Relaxed surfaces of W3Mo (Fm-3m)

Miller indices refer to the conventional cell with roughly a = 6.4 Å. A slab's termination, or an adsorbate's site, needn't be the most stable one. Unless it was free, the lattice is the bulk crystal's, which may come from another functional.

A (110) slab with S added as an adsorbate (Mo8SW24), relaxed in r2SCAN with the first 16 atoms held:
33
Lattice="4.4751 6.3288 0 -4.4751 6.3288 0 0 0 21.4527" pbc="T T F"
W 0 0 6.196
Mo 0 3.164 6.169
W -2.238 4.758 6.203
W 2.238 4.758 6.203
W 0 6.329 6.196
W -2.238 7.9 6.203
W 2.238 7.9 6.203
Mo 0 9.493 6.169
W 0 1.58 8.346
W 0 4.749 8.346
W 0 7.909 8.346
W 0 11.078 8.346
W -2.238 3.164 8.35
W 2.238 3.164 8.35
Mo -2.238 6.329 8.361
Mo 2.238 6.329 8.361
W 0 0 10.61
Mo 0 3.141 10.561
W -2.227 4.747 10.615
W 2.227 4.747 10.615
W 0 6.329 10.608
W -2.227 7.911 10.615
W 2.227 7.911 10.615
Mo 0 9.517 10.561
W 0 1.591 12.733
W -2.238 3.165 12.738
W 2.238 3.164 12.738
W 0 11.067 12.733
W 0 4.661 12.77
Mo -2.233 6.329 12.838
Mo 2.233 6.329 12.838
W 0 7.997 12.77
S 0 6.329 14.483

A (110) slab with S added as an adsorbate (Mo8SW24), relaxed in r2SCAN with the first 16 atoms held:
33
Lattice="4.4751 6.3288 0 -4.4751 6.3288 0 0 0 21.4527" pbc="T T F"
W 0 0 6.196
Mo 0 3.164 6.169
W -2.238 4.758 6.203
W 2.238 4.758 6.203
W 0 6.329 6.196
W -2.238 7.9 6.203
W 2.238 7.9 6.203
Mo 0 9.493 6.169
W 0 1.58 8.346
W 0 4.749 8.346
W 0 7.909 8.346
W 0 11.078 8.346
W -2.238 3.164 8.35
W 2.238 3.164 8.35
Mo -2.238 6.329 8.361
Mo 2.238 6.329 8.361
Mo 0 3.164 10.592
W -2.226 4.74 10.619
W 2.226 4.74 10.619
W 0 6.354 10.569
W -2.25 7.918 10.619
W 2.25 7.918 10.619
Mo 0 9.493 10.604
W 0 12.632 10.569
W 0 7.926 12.734
W 0 11.06 12.734
W 0 1.493 12.771
W -2.224 3.164 12.814
W 2.225 3.164 12.814
W 0 4.836 12.771
Mo -2.238 6.329 12.76
Mo 2.237 6.329 12.76
S -0.007 3.164 14.483
